Crystal record: Sc2Co3Cu2Au2 (Fmm2)

This crystal was derived from Sc2Co3Cu4 (Fmmm; itself a constructed crystal) by replacing 50% of the Cu by Au in an ordered pattern.

Method
The geometry is from r2SCAN (VASP, 500 eV cutoff) under symmetry constraints. Single-point runs followed with BEEF-vdW (VASP). Values from PBEsol (Quantum ESPRESSO) and the machine-learned potential MACE-MPA-0 follow a separate relaxation.

Computing times, on virtual CPUs of a shared Intel Xeon server
Method | k-points | One run
r2SCAN (VASP) | 8×8×8 | not given
r2SCAN (GPAW) | 8×8×8 | 35 min on 8 CPUs
PBEsol (Quantum ESPRESSO) | 8×8×8 | not given
BEEF-vdW (VASP) | 8×8×8 | not given
MACE-MPA-0 | n/a | under 1 s on 1 CPU
PBEsol+DMFT (w2dynamics) | 8×8×8 | not given
One run is the wall time to compute the 9-atom cell from scratch, at fixed geometry with those k-points, plus any analysis of its bands, orbitals and charges, which differs between methods. DMFT's k-points and times are for primitive cells, which can have fewer atoms, and one run covers its bands and all the iterations of its loop.

r2SCAN tends to overstate a metal's moments. BEEF-vdW is a GGA with nonlocal correlation for dispersion forces, fitted with surface chemistry in mind. The density of states is a broadened average over interpolated bands, and can be 20% or more from the value at the Fermi level itself. The spins were started parallel, and another order may lie lower.

Properties
Method | Formation energy (eV/atom) | Spin moment per atom (μB) | Volume per atom (Å³) | Density of states within 0.4 eV of E_F (states/eV per atom)
r2SCAN | −0.383 | 0.40 | 14.56 | 0.53
PBEsol | −0.361 | 0.37 | 14.01 | 0.73
MACE-MPA-0 | −0.337 | n/a | 14.74 | n/a
BEEF-vdW | n/a | 0.35 | n/a | 0.69

It has no band gap in r2SCAN. Dynamical mean-field theory (PBEsol+DMFT in w2dynamics; U = 7.3 eV and J = 0.88 eV on Co d) describes the paramagnet at 600 K. Such results depend on U and J. The paramagnet is a metal whose quasiparticles are damped, so its mass enhancement is rough. It has a mass enhancement of 2.3 and unscreened d moments of up to 0.8 μB.

Stability
At 0 K, MACE-MPA-0 finds almost no stiffness against one strain.

Structure
data_Sc2Co3Cu2Au2
_symmetry_space_group_name_H-M 'Fmm2'
_symmetry_Int_Tables_number 42
_cell_length_a 4.781
_cell_length_b 13.108
_cell_length_c 8.363
_cell_angle_alpha 90
_cell_angle_beta 90
_cell_angle_gamma 90
loop_
_atom_site_label
_atom_site_fract_x
_atom_site_fract_y
_atom_site_fract_z
Sc1 0 0.1209 0.4997
Co1 0 0 0.999
Co2 0.2531 0 0.2504
Au1 0 0.1771 0.1627
Cu1 0 0.3366 0.3377